Relaxed surfaces of NbInCrO7 (R-3)

Miller indices refer to the conventional cell with roughly a = 5.2 Å, c = 34.2 Å. A slab's termination, or an adsorbate's site, needn't be the most stable one. Unless it was free, the lattice is the bulk crystal's, which may come from another functional.

A (0001) slab (2 Cr, 2 In, 2 Nb and 14 O atoms), relaxed in r2SCAN+rVV10:
20
Lattice="5.2156 0 0 -2.6078 4.5168 0 0 0 25.9719" pbc="T T F"
O 0 0 7.364
Cr 0 0 8.921
O 0.746 1.386 9.488
O -1.78 3.178 9.488
O 1.034 4.469 9.488
In 0 3.011 10.52
O 1.673 0.067 11.939
O 4.321 1.415 11.939
O 1.83 3.035 11.939
Nb 2.608 1.506 12.725
Nb 0 0 13.246
O 3.502 0.091 14.032
O 0.935 1.438 14.032
O 3.386 2.988 14.032
In 0 3.011 15.452
O 1.862 0.119 16.484
O 4.181 1.553 16.484
O 1.78 2.844 16.484
Cr 2.608 1.506 17.051
O 2.608 1.506 18.608

A (0001) slab (4 Cr, 4 In, 4 Nb and 28 O atoms), relaxed in r2SCAN+rVV10 with the first 22 atoms held:
40
Lattice="5.2156 0 0 -2.6078 4.5168 0 0 0 37.2999" pbc="T T F"
Nb 2.608 1.506 12.723
Nb 0 0 13.249
O 3.501 0.088 14.031
O 0.933 1.441 14.031
O 3.389 2.988 14.031
In 0 3.011 15.464
O 1.834 0.143 16.442
O 4.175 1.516 16.442
O 1.815 2.857 16.442
Cr 2.608 1.506 17.014
O 2.608 1.506 18.582
O 0 3.011 18.718
Cr 0 3.011 20.286
O 0.793 1.659 20.858
O -1.567 3 20.858
O 0.774 4.374 20.858
In 2.608 1.506 21.836
O -0.781 1.529 23.269
O 1.674 3.076 23.269
O -0.893 4.429 23.269
Nb 0 0 24.051
Nb 0 3.011 24.577
O 0 0 7.364
Cr 0 0 8.921
O 0.746 1.386 9.488
O -1.78 3.178 9.488
O 1.034 4.469 9.488
In 0 3.011 10.52
O 1.673 0.067 11.939
O 4.321 1.415 11.939
O 1.83 3.035 11.939
O 0.778 1.482 25.36
O -1.713 3.102 25.36
O 0.935 4.449 25.36
In 2.608 1.506 26.78
O 1.573 0.048 27.812
O 4.388 1.339 27.812
O 1.862 3.13 27.812
Cr 0 0 28.379
O 0 0 29.936
